Relaxed structures from a DFT study of these cases:
- an As dangling bond (backed by two Ga and one In) with added H near the interface of Al2O3 on In0.5Ga0.5As(110)
- an As dangling bond (backed by two Ga and one In) near the interface of Al2O3 on In0.5Ga0.5As(110)

They can include metastable forms and reference structures, such as a clean host or a free molecule. Learned potentials proposed many of the starting structures, and made any amorphous part.

A periodic cell (Al60As54Ga30H5In24O90, charge -1), relaxed in r2SCAN:
263
Lattice="11.849 0 0 0 12.4576 0 0.4713 -0.3127 30.4117" pbc="T T T"
As 1.649 4.136 0.107
As 1.618 8.256 0.157
As 7.354 8.274 0.162
As 1.638 0.001 0.286
As 7.81 4.161 0.431
Ga 3.087 6.212 0.439
Ga 9.058 1.918 0.657
Ga 8.889 6.47 0.666
Ga 8.923 10.042 0.724
Ga 2.771 2.117 0.844
Ga 2.738 10.315 0.787
As 7.712 12.297 0.783
H 8.517 12.308 2.066
In 0.223 4.144 2.335
In 0.271 8.242 2.424
In 6.115 4.186 2.511
As 4.42 6.181 2.528
As 10.44 6.216 2.546
In 6.049 8.227 2.454
In 0.169 12.366 2.475
As 10.492 2.039 2.614
As 4.452 2.135 2.607
As 4.395 10.273 2.586
As 10.438 10.258 2.622
In 5.835 12.412 2.695
Ga 9 2.021 4.633
As 1.691 4.129 4.551
As 7.68 4.106 4.611
Ga 3.097 6.191 4.6
Ga 9.04 6.195 4.634
As 1.705 8.242 4.614
As 7.632 8.25 4.565
As 1.717 12.398 4.607
Ga 3.053 2.051 4.681
Ga 3.066 10.306 4.684
Ga 8.995 10.317 4.651
As 7.6 12.404 4.658
In 11.932 4.119 6.634
As 4.481 6.197 6.604
In 0.111 -0.051 6.692
As 4.425 2.028 6.729
As 10.358 2.021 6.699
In 6.044 4.108 6.706
As 10.38 6.22 6.708
In 6.053 8.271 6.676
As 4.438 10.331 6.727
As 10.362 10.328 6.698
In 6.022 -0.042 6.766
In 0.174 8.282 6.775
As 7.634 -0.033 8.829
Ga 3.025 1.991 8.808
Ga 9.011 2.039 8.799
As 1.605 3.999 8.764
As 7.655 4.103 8.799
H 4.597 4.179 8.774
Ga 3.572 5.445 8.765
Ga 9.026 6.166 8.796
As 1.845 8.073 8.751
As 7.654 8.248 8.762
Ga 2.978 10.236 8.754
Ga 8.997 10.346 8.768
As 1.703 12.358 8.77
In 0.183 8.289 10.739
In 11.957 -0.054 10.848
In 6.049 8.279 10.84
As 4.45 10.341 10.761
As 10.351 10.324 10.831
In 6.012 -0.023 10.905
As 4.416 2.035 10.897
As 10.355 2.026 10.892
In 6.03 4.114 10.886
In 11.946 4.107 10.902
As 4.477 6.211 10.914
As 10.389 6.213 10.882
Ga 3.156 10.32 12.842
Ga 8.912 10.355 12.84
As 1.747 -0.087 12.916
As 1.763 4.102 12.947
Ga 3.08 6.208 12.9
Ga 8.998 6.176 12.941
As 7.612 8.236 12.949
As 1.722 8.281 12.89
As 7.579 -0.013 13.009
Ga 3.104 2.001 12.998
Ga 8.976 2.028 12.963
As 7.619 4.105 13.006
In 11.855 -0.11 14.86
In 11.943 8.346 14.937
As 10.255 10.304 14.86
As 4.567 10.4 14.869
As 10.462 2.053 14.96
In 12.043 4.114 15.031
As 4.365 6.173 14.999
As 10.434 6.186 14.99
In 5.994 8.223 15.03
As 4.445 2.002 15.149
In 5.993 4.093 15.095
In 6.232 -0.001 15.306
Ga 2.607 6.47 16.7
Ga 3.028 10.326 16.742
As 1.602 -0.084 16.931
Ga 8.92 10.285 16.925
Ga 2.8 2.032 17.013
As 7.904 3.864 16.974
Ga 9.018 6.047 16.992
As 7.569 8.078 17.166
As 1.381 8.503 17.155
Ga 9.552 1.827 17.251
As 1.495 4.263 17.329
As 7.814 0.007 17.447
H 3.993 10.458 17.994
H 7.184 3.978 18.305
O 3.583 6.636 18.339
O 10.333 9.977 18.286
O 10.789 2.796 18.446
O 3.407 1.438 18.906
O 9.976 5.533 18.856
O 10.458 0.458 19.073
O 4.981 4.056 19.141
Al 11.329 4.408 19.066
Al 10.99 11.328 19.204
Al 2.106 0.135 19.289
Al 3.785 5.271 19.402
Al 3.865 7.835 19.589
Al 7.044 8.428 19.612
O 5.164 9.014 19.581
Al 9.743 9.089 19.722
O 8.049 9.859 19.683
O 0.796 11.167 19.739
O 8.767 7.648 19.886
Al 11.162 1.802 19.957
Al 4.027 2.67 19.997
O 6.271 11.551 20.069
O 2.78 4.067 20.244
O 1.108 1.353 20.276
Al 9.007 6.012 20.254
Al 4.856 10.603 20.325
O 3.202 11.275 20.262
O 5.94 2.287 20.416
Al 6.246 4.004 20.392
O 0.728 5.701 20.43
O 2.307 8.36 20.366
O 7.351 5.375 20.543
O 4.521 6.482 20.532
Al 1.891 10.101 20.545
O 10.952 3.594 20.731
O 11.292 8.528 20.669
Al 6.319 0.662 20.758
O 10.069 10.723 20.768
Al 8.108 11.185 20.761
Al 0.797 7.388 20.907
O 8.049 0.511 21.115
O 6.696 7.934 21.391
Al 1.663 4.603 21.502
Al 5.941 6.306 21.611
O 10.676 1.189 21.704
O 3.552 2.132 21.686
Al 1.859 1.774 21.803
O 5.45 4.483 21.923
O 9.835 5.915 21.876
Al 11.18 9.938 21.974
O 5.25 0.401 22.083
O 4.976 10.173 22.104
Al 9.016 1.393 22.236
Al 10.225 4.182 22.243
O 1.189 9.956 22.161
O 7.76 10.469 22.392
O 1.141 3.188 22.536
Al 6.454 9.242 22.544
O 8.751 3.129 22.607
O 2.625 5.426 22.729
O 0.573 7.076 22.723
O 1.421 0.486 22.97
Al 4.827 1.961 23.003
Al 10.631 7.139 23.006
Al 11.473 0.409 23.068
O 5.202 6.579 23.182
O 10.417 8.868 23.179
Al 4.76 11.593 23.239
Al 4.325 5.015 23.344
O 11.035 11.229 23.299
O 8.94 0.422 23.718
O 11.134 4.37 23.735
Al 1.967 9.653 23.721
O 2.896 8.171 23.83
O 6.456 1.954 23.895
Al 1.964 6.61 23.923
Al 7.958 11.368 23.946
Al 7.603 3.289 24.109
O 4.28 3.406 24.058
O 3.211 10.882 24.143
O 4.095 0.72 24.165
O 6.135 8.729 24.181
O 6.26 11.672 24.192
Al 0.473 2.981 24.32
O 11.188 1.542 24.385
Al 4.529 7.639 24.411
Al 2.351 0.553 24.498
O 6.943 4.75 24.646
O 10.129 6.703 24.629
Al 10.714 10.023 24.597
O 3.597 6.019 24.918
O 0.695 9.665 24.913
O 2.069 2.227 24.969
O 8.858 10.253 24.955
Al 9.506 1.262 25.238
Al 6.007 0.649 25.281
O 8.827 2.906 25.349
Al 11.237 5.324 25.275
O 0.907 6.391 25.397
Al 3.697 2.784 25.594
O 12.1 3.833 25.878
Al 6.556 8.51 25.9
O 7.725 0.457 25.967
Al 3.331 11.023 25.983
O 2.055 -0.211 26.051
O 7.527 7.012 26.068
O 4.823 8.174 26.132
Al 9.278 7.028 26.161
O 5.03 1.803 26.341
Al 6.86 5.309 26.277
O 4.942 11.466 26.309
O 10.772 10.321 26.364
Al 3.781 5.604 26.651
O 2.994 3.982 26.753
O 10.196 5.639 26.768
O 2.525 9.704 26.827
Al 0.654 9.946 26.769
Al 8.986 10.097 26.786
O 10.088 1.407 26.887
O 7.138 9.819 26.926
O 5.379 5.427 27.064
Al 1.182 6.82 27.145
Al 8.992 3.049 27.154
Al 1.326 3.666 27.291
O 9.455 8.37 27.285
O 2.901 6.96 27.433
O 7.742 4.312 27.476
Al 3.739 8.562 27.529
O 12.146 8.278 27.577
Al 7.931 0.341 27.734
Al 5.764 10.736 27.699
Al 1.765 0.306 27.849
O 0.948 1.96 27.823
O 0.74 5.28 27.956
O 0.498 11.445 27.961
O 9.081 11.462 27.979
Al 4.975 1.218 28.09
O 3.411 0.552 28.23
Al 11.091 1.846 28.25
O 6.291 -0.12 28.303
O 8.039 1.995 28.27
O 10.412 3.499 28.314
Al 10.855 5.205 28.361
O 4.742 9.586 28.486
Al 10.668 8.252 28.628
Al 10.728 11.476 28.795
Al 6.958 3.332 28.856
O 5.433 2.586 29.025
O 10.513 6.607 29.352
O 10.702 0.699 29.505
O 10.586 9.81 29.49
H 4.608 5.911 29.683

A periodic cell (Al60As54Ga30H5In24O90, charge +1), relaxed in r2SCAN:
263
Lattice="11.849 0 0 0 12.4576 0 0.4713 -0.3127 30.4117" pbc="T T T"
As 1.67 4.132 0.116
As 1.636 8.228 0.161
As 7.357 8.264 0.161
As 1.647 12.441 0.284
As 7.817 4.147 0.422
Ga 3.106 6.194 0.467
Ga 9.071 1.906 0.628
Ga 8.896 6.46 0.646
Ga 8.933 10.03 0.712
Ga 2.781 2.101 0.828
Ga 2.744 10.298 0.771
As 7.734 12.283 0.79
H 8.545 12.299 2.069
In 0.234 4.127 2.317
In 0.286 8.216 2.407
In 6.058 8.215 2.44
In 6.127 4.167 2.483
As 10.447 6.198 2.539
In 0.177 12.354 2.458
As 10.499 2.03 2.61
As 4.467 2.118 2.608
As 4.444 6.163 2.567
As 10.46 10.237 2.619
As 4.41 10.258 2.574
In 5.849 12.396 2.668
As 1.72 4.111 4.544
Ga 9.019 2.019 4.624
As 7.675 4.105 4.607
Ga 3.143 6.157 4.64
Ga 9.032 6.2 4.599
As 1.755 8.213 4.595
As 7.639 8.251 4.553
Ga 9.017 10.309 4.63
As 1.746 12.378 4.59
As 7.63 12.396 4.629
Ga 3.06 2.027 4.658
Ga 3.095 10.292 4.662
In 11.902 4.12 6.548
In 0.139 -0.055 6.641
In 0.129 8.255 6.639
As 4.5 2.007 6.706
As 10.378 2.006 6.706
In 6.105 4.105 6.72
As 4.479 6.157 6.713
As 10.35 6.204 6.688
In 6.091 8.227 6.669
As 4.488 10.307 6.699
As 10.382 10.333 6.691
In 6.108 12.368 6.743
H 2.425 3.264 8.745
As 7.676 -0.056 8.831
Ga 3.388 1.577 8.827
Ga 9.042 2.015 8.803
As 7.689 4.089 8.802
As 1.466 4.467 8.763
Ga 9.035 6.181 8.799
Ga 3.124 6.308 8.761
As 7.674 8.248 8.765
As 1.694 8.297 8.75
Ga 3.119 10.294 8.751
Ga 9.039 10.327 8.768
As 1.689 12.323 8.774
As 4.471 6.158 10.81
As 4.499 10.308 10.785
As 10.371 10.328 10.837
In 6.096 -0.078 10.931
In 11.986 -0.059 10.908
As 4.491 2.005 10.944
As 10.374 2.009 10.896
In 6.09 4.1 10.875
As 10.366 6.192 10.902
In 6.082 8.223 10.851
In 11.988 8.261 10.875
In 11.926 4.099 10.992
As 1.771 -0.114 12.945
Ga 3.131 6.168 12.876
As 1.773 8.245 12.911
Ga 3.181 10.302 12.859
Ga 8.933 10.343 12.857
As 7.614 -0.023 13.037
Ga 3.106 1.971 13.047
Ga 8.993 2.027 12.988
As 1.791 4.079 12.964
As 7.613 4.104 13.012
Ga 8.992 6.178 12.977
As 7.619 8.232 12.962
In 11.855 -0.123 14.888
In 11.951 8.312 14.946
As 10.275 10.278 14.861
As 4.582 10.383 14.871
As 10.46 2.039 14.991
As 4.393 6.157 14.982
As 10.438 6.161 14.999
In 6.022 4.083 15.141
In 12.05 4.089 15.056
In 6.01 8.212 15.054
As 4.463 1.998 15.161
In 6.23 -0.014 15.322
Ga 2.623 6.459 16.691
Ga 3.027 10.319 16.735
As 1.623 -0.082 16.921
Ga 8.915 10.261 16.924
Ga 2.803 2.043 17.027
As 7.933 3.825 16.993
Ga 9.022 6.019 17.021
As 1.39 8.492 17.145
As 7.577 8.06 17.172
Ga 9.619 1.746 17.34
As 1.509 4.269 17.325
As 7.811 -0.026 17.438
H 3.999 10.442 17.974
H 7.147 3.995 18.278
O 3.591 6.64 18.329
O 10.326 9.991 18.28
O 10.832 2.829 18.458
O 3.398 1.451 18.897
O 9.973 5.547 18.857
O 10.468 0.497 19.012
O 4.98 4.062 19.14
Al 11.345 4.448 19.11
Al 10.971 11.348 19.201
Al 2.1 0.139 19.292
Al 3.792 5.283 19.407
Al 3.857 7.845 19.585
Al 7.032 8.44 19.619
O 5.157 9.024 19.575
Al 9.733 9.101 19.717
O 8.041 9.87 19.678
O 0.781 11.184 19.724
O 8.755 7.659 19.872
Al 11.168 1.827 19.969
Al 4.02 2.681 19.995
O 6.258 11.561 20.067
O 2.771 4.083 20.234
O 3.189 11.274 20.243
O 1.103 1.36 20.274
Al 8.992 6.026 20.255
O 2.286 8.362 20.346
Al 4.846 10.609 20.331
O 5.928 2.291 20.416
Al 6.24 4.008 20.401
O 0.695 5.692 20.406
O 7.342 5.382 20.536
O 4.514 6.497 20.531
Al 1.871 10.105 20.533
O 10.931 3.604 20.747
O 11.277 8.542 20.657
Al 6.304 0.668 20.766
O 10.062 10.749 20.755
Al 8.086 11.192 20.764
Al 0.774 7.389 20.894
O 8.038 0.52 21.104
O 6.689 7.942 21.39
Al 1.653 4.609 21.499
Al 5.932 6.316 21.613
O 10.66 1.18 21.682
O 3.542 2.143 21.679
Al 1.853 1.781 21.804
O 5.441 4.494 21.922
O 9.816 5.929 21.874
Al 11.164 9.951 21.971
O 5.229 0.404 22.083
O 4.963 10.177 22.103
Al 9.002 1.4 22.232
O 1.173 9.965 22.15
Al 10.196 4.196 22.251
O 7.747 10.478 22.393
O 1.131 3.196 22.529
Al 6.443 9.248 22.549
O 8.732 3.135 22.608
O 2.615 5.439 22.719
O 0.557 7.074 22.705
O 1.408 0.493 22.965
Al 4.811 1.967 23.003
Al 10.616 7.149 23.004
Al 11.46 0.416 23.06
O 5.188 6.591 23.18
O 10.405 8.877 23.173
Al 4.744 11.595 23.241
Al 4.315 5.025 23.346
O 11.02 11.238 23.298
O 8.924 0.43 23.713
O 11.12 4.384 23.728
Al 1.949 9.66 23.713
O 2.878 8.179 23.825
O 6.439 1.958 23.894
Al 1.951 6.617 23.916
Al 7.941 11.377 23.951
Al 7.582 3.295 24.112
O 4.262 3.412 24.053
O 3.194 10.889 24.136
O 4.08 0.73 24.169
O 6.121 8.737 24.183
O 6.242 11.675 24.196
Al 0.456 2.991 24.309
O 11.169 1.555 24.369
Al 4.514 7.651 24.407
Al 2.336 0.562 24.493
O 10.113 6.713 24.627
Al 10.699 10.032 24.597
O 6.913 4.751 24.654
O 3.585 6.026 24.915
O 0.68 9.674 24.91
O 2.05 2.234 24.97
O 8.845 10.261 24.958
Al 9.494 1.271 25.23
Al 5.989 0.658 25.279
O 8.81 2.913 25.35
Al 11.22 5.335 25.268
O 0.893 6.397 25.392
Al 3.684 2.788 25.589
O 12.076 3.839 25.869
Al 6.541 8.514 25.901
O 2.044 -0.206 26.045
O 7.708 0.46 25.964
Al 3.315 11.02 25.973
O 7.51 7.016 26.072
O 4.807 8.182 26.131
Al 9.26 7.034 26.158
O 5.014 1.807 26.348
Al 6.839 5.314 26.284
O 4.918 11.468 26.319
O 10.759 10.323 26.373
Al 3.771 5.611 26.647
O 2.983 3.988 26.747
O 10.182 5.648 26.766
O 2.508 9.708 26.827
Al 0.642 9.948 26.766
Al 8.968 10.1 26.787
O 10.076 1.409 26.882
O 7.121 9.821 26.933
O 5.363 5.436 27.083
Al 1.172 6.82 27.139
Al 8.972 3.05 27.152
Al 1.313 3.67 27.262
O 9.438 8.372 27.289
O 2.889 6.962 27.439
O 7.722 4.312 27.482
Al 3.725 8.566 27.524
O 12.139 8.278 27.582
Al 7.908 0.34 27.729
Al 5.742 10.735 27.704
Al 1.751 0.321 27.817
O 0.935 1.975 27.821
O 0.731 5.275 27.953
O 0.489 11.46 27.961
O 9.064 11.466 27.985
Al 4.955 1.217 28.092
Al 11.077 1.854 28.238
O 6.271 -0.12 28.309
O 3.383 0.569 28.25
O 8.025 1.993 28.272
O 10.392 3.503 28.317
Al 10.846 5.206 28.349
O 4.718 9.587 28.5
Al 10.657 8.253 28.618
Al 6.937 3.326 28.85
Al 10.714 11.48 28.78
O 5.417 2.575 29.047
O 10.505 6.604 29.355
O 10.691 0.71 29.506
O 10.58 9.812 29.49
H 4.665 5.892 29.749

A periodic cell (Al60As54Ga30H5In24O90, charge -1), relaxed in r2SCAN:
263
Lattice="11.849 0 0 0 12.4576 0 0.4713 -0.3127 30.4117" pbc="T T T"
As 1.649 4.144 0.109
As 7.36 8.274 0.149
As 1.613 8.253 0.162
As 1.615 0.012 0.283
As 7.808 4.16 0.428
Ga 3.088 6.214 0.462
Ga 9.059 1.919 0.657
Ga 8.893 6.468 0.656
Ga 8.936 10.033 0.725
Ga 2.76 2.117 0.845
Ga 2.712 10.326 0.781
As 7.723 12.29 0.782
H 8.532 12.302 2.063
In 0.232 4.15 2.343
In 0.281 8.226 2.435
In 6.016 8.246 2.417
In 6.096 4.174 2.491
As 10.429 6.216 2.538
In 0.165 12.375 2.486
As 4.446 2.122 2.602
As 10.492 2.054 2.618
As 4.419 6.179 2.557
As 4.37 10.286 2.573
As 10.454 10.251 2.627
In 5.842 12.406 2.689
As 7.58 8.3 4.527
As 7.631 -0.039 4.635
Ga 9.007 2.048 4.64
As 1.71 4.112 4.563
As 7.646 4.126 4.595
Ga 8.961 6.249 4.583
As 1.731 8.22 4.628
Ga 9.002 10.326 4.645
As 1.73 12.4 4.61
Ga 3.082 2.045 4.697
Ga 3.125 6.166 4.655
Ga 3.068 10.307 4.689
In 11.931 4.123 6.624
As 10.283 6.196 6.619
In 0.131 -0.055 6.694
In 6.092 -0.051 6.744
As 4.486 1.998 6.733
As 10.375 2.018 6.704
In 6.067 4.087 6.71
As 4.462 6.159 6.722
In 0.111 8.209 6.717
In 6.057 8.239 6.677
As 4.486 10.344 6.701
As 10.378 10.323 6.694
As 1.765 8.428 8.748
As 1.73 -0.013 8.771
As 7.666 -0.045 8.831
Ga 3.155 1.975 8.837
Ga 9.023 2.034 8.797
H 2.319 3.27 8.841
As 7.662 4.102 8.8
As 0.892 5.27 8.767
Ga 9.046 6.185 8.797
Ga 3.051 6.298 8.753
As 7.66 8.252 8.761
Ga 9.019 10.337 8.766
Ga 3.102 10.435 8.751
In 11.978 -0.07 10.846
As 4.458 6.149 10.784
In 6.049 8.225 10.835
In 11.968 8.203 10.791
As 4.499 10.335 10.784
As 10.366 10.309 10.834
In 6.096 -0.064 10.941
As 4.496 1.97 10.927
As 10.37 2.013 10.886
In 6.054 4.071 10.883
In 11.951 4.093 10.903
As 10.297 6.174 10.969
Ga 3.112 6.166 12.837
Ga 3.158 10.306 12.837
Ga 8.926 10.345 12.848
As 1.761 -0.101 12.915
As 1.786 4.068 12.93
As 1.75 8.241 12.87
As 7.623 -0.016 13.045
Ga 3.136 1.977 13
Ga 8.985 2.045 12.958
As 7.588 4.116 13.025
Ga 8.927 6.216 12.99
As 7.561 8.268 12.981
In 11.851 -0.12 14.847
In 11.963 8.308 14.924
As 10.279 10.272 14.855
As 4.543 10.403 14.883
As 10.469 2.054 14.952
In 12.058 4.106 15.018
As 4.362 6.159 14.969
As 10.426 6.168 14.997
In 5.976 4.074 15.119
In 5.963 8.23 15.061
As 4.441 1.979 15.167
In 6.236 -0.018 15.319
Ga 2.613 6.459 16.685
Ga 3.002 10.329 16.749
As 1.57 -0.086 16.942
Ga 8.935 10.266 16.918
Ga 2.788 2.019 17.019
As 7.907 3.853 16.978
Ga 9.03 6.034 17.006
Ga 9.556 1.822 17.245
As 7.572 8.064 17.167
As 1.377 8.484 17.151
As 1.497 4.258 17.327
As 7.832 -0.012 17.447
H 3.972 10.456 17.999
H 7.198 3.951 18.316
O 3.596 6.625 18.323
O 10.34 9.964 18.286
O 10.793 2.784 18.444
O 3.406 1.426 18.906
O 9.978 5.521 18.86
O 10.459 0.447 19.079
O 4.983 4.043 19.135
Al 11.332 4.397 19.064
Al 10.996 11.318 19.201
Al 2.107 0.124 19.293
Al 3.787 5.26 19.391
Al 3.87 7.825 19.577
Al 7.047 8.42 19.608
O 5.167 9.007 19.576
Al 9.747 9.08 19.722
O 8.053 9.85 19.681
O 0.8 11.154 19.743
O 8.772 7.639 19.886
Al 11.164 1.791 19.958
Al 4.028 2.66 19.994
O 6.273 11.543 20.066
O 2.784 4.058 20.24
O 1.109 1.343 20.278
Al 9.008 6.004 20.257
Al 4.86 10.594 20.324
O 3.206 11.268 20.267
O 5.942 2.277 20.415
Al 6.248 3.994 20.387
O 0.733 5.691 20.429
O 2.311 8.349 20.359
O 7.352 5.367 20.54
O 4.522 6.472 20.523
Al 1.898 10.09 20.547
O 10.954 3.584 20.729
O 11.296 8.518 20.669
Al 6.322 0.652 20.758
O 10.073 10.712 20.766
Al 8.114 11.178 20.757
Al 0.802 7.378 20.905
O 8.051 0.502 21.116
O 6.697 7.925 21.386
Al 1.669 4.594 21.499
Al 5.941 6.298 21.604
O 10.678 1.182 21.705
O 3.554 2.122 21.684
Al 1.862 1.765 21.803
O 5.451 4.474 21.918
O 9.838 5.906 21.877
Al 11.185 9.928 21.972
O 5.253 0.392 22.082
O 4.98 10.163 22.102
Al 9.017 1.385 22.236
Al 10.229 4.172 22.242
O 1.194 9.943 22.162
O 7.763 10.46 22.389
O 1.145 3.18 22.534
Al 6.459 9.232 22.541
O 8.753 3.121 22.607
O 2.63 5.417 22.727
O 0.578 7.066 22.721
O 1.424 0.477 22.97
Al 4.83 1.951 23.001
Al 10.636 7.131 23.003
Al 11.476 0.401 23.068
O 5.203 6.572 23.176
O 10.422 8.859 23.178
Al 4.763 11.583 23.238
Al 4.33 5.006 23.342
O 11.039 11.22 23.297
O 8.943 0.414 23.718
O 11.137 4.361 23.733
Al 1.972 9.644 23.722
O 2.9 8.162 23.83
O 6.46 1.945 23.894
Al 1.969 6.601 23.921
Al 7.961 11.358 23.942
Al 7.605 3.281 24.109
O 4.283 3.396 24.055
O 3.215 10.873 24.143
O 4.098 0.712 24.165
O 6.141 8.719 24.178
O 6.264 11.664 24.191
Al 0.476 2.972 24.318
O 11.191 1.533 24.384
Al 4.535 7.631 24.408
Al 2.354 0.544 24.498
O 6.939 4.741 24.646
O 10.134 6.694 24.627
Al 10.718 10.015 24.594
O 3.605 6.009 24.917
O 0.699 9.657 24.912
O 2.072 2.218 24.968
O 8.862 10.245 24.952
Al 9.509 1.254 25.237
Al 6.011 0.642 25.279
O 8.83 2.899 25.348
Al 11.242 5.316 25.273
O 0.912 6.382 25.395
Al 3.7 2.774 25.591
O 12.104 3.824 25.876
Al 6.561 8.502 25.898
O 7.728 0.45 25.967
Al 3.335 11.016 25.984
O 2.058 -0.219 26.051
O 7.531 7.003 26.067
O 4.828 8.165 26.129
Al 9.282 7.02 26.159
O 5.032 1.793 26.341
Al 6.861 5.301 26.278
O 4.946 11.457 26.308
O 10.776 10.315 26.362
Al 3.786 5.596 26.649
O 2.999 3.973 26.751
O 10.199 5.63 26.765
O 2.529 9.695 26.826
Al 0.657 9.939 26.767
Al 8.99 10.09 26.783
O 10.092 1.402 26.886
O 7.143 9.81 26.924
O 5.383 5.422 27.069
Al 1.187 6.813 27.143
Al 8.995 3.041 27.154
Al 1.331 3.659 27.287
O 9.459 8.363 27.281
O 2.906 6.951 27.433
O 7.744 4.303 27.474
Al 3.744 8.553 27.525
O 12.151 8.27 27.574
Al 7.934 0.333 27.735
Al 5.768 10.727 27.698
Al 1.767 0.298 27.85
O 0.953 1.954 27.823
O 0.744 5.272 27.952
O 0.502 11.436 27.959
O 9.085 11.455 27.977
Al 4.977 1.208 28.09
O 3.415 0.535 28.231
Al 11.095 1.84 28.249
O 6.294 -0.129 28.303
O 8.042 1.987 28.269
O 10.415 3.492 28.315
Al 10.859 5.198 28.358
O 4.745 9.576 28.483
Al 10.672 8.246 28.623
Al 10.731 11.47 28.795
Al 6.959 3.324 28.853
O 5.434 2.577 29.023
O 10.514 6.601 29.344
O 10.705 0.693 29.504
O 10.592 9.803 29.489
H 4.629 5.915 29.724
